Relaxed crystal structures

NaAsTeSe (Cc), relaxed in r2SCAN:
{"group": "Cc", "cell": {"a": 13.766, "b": 6.011, "c": 6.068, "beta": 110.87}, "sites": [["Na", "4a", 0, 0.2329, 0], ["As", "4a", 0.1985, 0.2818, 0.6502], ["Te", "4a", 0.2486, 0.286, 0.2615], ["Se", "4a", 0.0174, 0.2674, 0.5151]]}

NaAsSe2 (Cc), relaxed in r2SCAN:
{"group": "Cc", "cell": {"a": 13.088, "b": 5.994, "c": 5.904, "beta": 112.11}, "sites": [["Na", "4a", 0, 0.2329, 0], ["As", "4a", 0.2077, 0.2902, 0.6538], ["Se", "4a", 0.2493, 0.3149, 0.278], ["Se", "4a", 0.0166, 0.2674, 0.5139]]}

Na2HgSnSe4 (Pmn21), relaxed in r2SCAN:
{"group": "Pmn2_1", "cell": {"a": 8.468, "b": 8.164, "c": 7.205}, "sites": [["Na", "4b", 0.2567, 0.3325, 0], ["Hg", "2a", 0, 0.8586, -0.012], ["Sn", "2a", 0, 0.1585, 0.498], ["Se", "4b", 0.2423, 0.3233, 0.3984], ["Se", "2a", 0, 0.1569, 0.8497], ["Se", "2a", 0, 0.8738, 0.3646]]}

NaSbSeS (Cc), relaxed in r2SCAN:
{"group": "Cc", "cell": {"a": 13.254, "b": 6.06, "c": 5.922, "beta": 113.92}, "sites": [["Na", "4a", 0, 0.2418, 0], ["Sb", "4a", 0.2236, 0.2807, 0.682], ["S", "4a", 0.2525, 0.3156, 0.2852], ["Se", "4a", 0.0175, 0.2594, 0.5161]]}

Na2SbAsSe4 (Pc), relaxed in r2SCAN:
{"group": "Pn", "cell": {"a": 13.31, "b": 6.041, "c": 5.977, "beta": 113.04}, "sites": [["Na", "2a", 0, 0.9914, 0], ["Na", "2a", 0.0022, 0.5154, 0.4989], ["As", "2a", 0.212, 0.0377, 0.6612], ["Sb", "2a", 0.2157, 0.4727, 0.1719], ["Se", "2a", 0.023, 0.0157, 0.519], ["Se", "2a", 0.0116, 0.4904, 0.0082], ["Se", "2a", 0.2503, 0.0454, 0.2856], ["Se", "2a", 0.2531, 0.4339, 0.7659]]}

Na2SbAsSe4 (P1), relaxed in r2SCAN:
{"group": "P1", "cell": {"a": 7.302, "b": 8.478, "c": 8.482, "alpha": 89.33, "beta": 87.39, "gamma": 57.15}, "sites": [["Na", "1a", 0, 0.1185, 0.1185], ["Na", "1a", 0.0116, 0.6141, 0.6167], ["Na", "1a", 0.0054, 0.1288, 0.6298], ["Na", "1a", 0.0066, 0.6288, 0.1304], ["As", "1a", 0.4263, 0.7133, 0.3688], ["As", "1a", 0.4212, 0.1711, 0.3315], ["Sb", "1a", 0.4375, 0.1852, 0.866], ["Sb", "1a", 0.4402, 0.6615, 0.8376], ["Se", "1a", 0.504, 0.8933, 0.1718], ["Se", "1a", 0.5108, 0.3818, 0.6546], ["Se", "1a", 0.5089, 0.8363, 0.6005], ["Se", "1a", 0.5053, 0.3291, 0.1168], ["Se", "1a", 0.0496, 0.8615, 0.3798], ["Se", "1a", 0.0286, 0.3658, 0.8791], ["Se", "1a", 0.0436, 0.3487, 0.3647], ["Se", "1a", 0.0318, 0.8532, 0.8678]]}
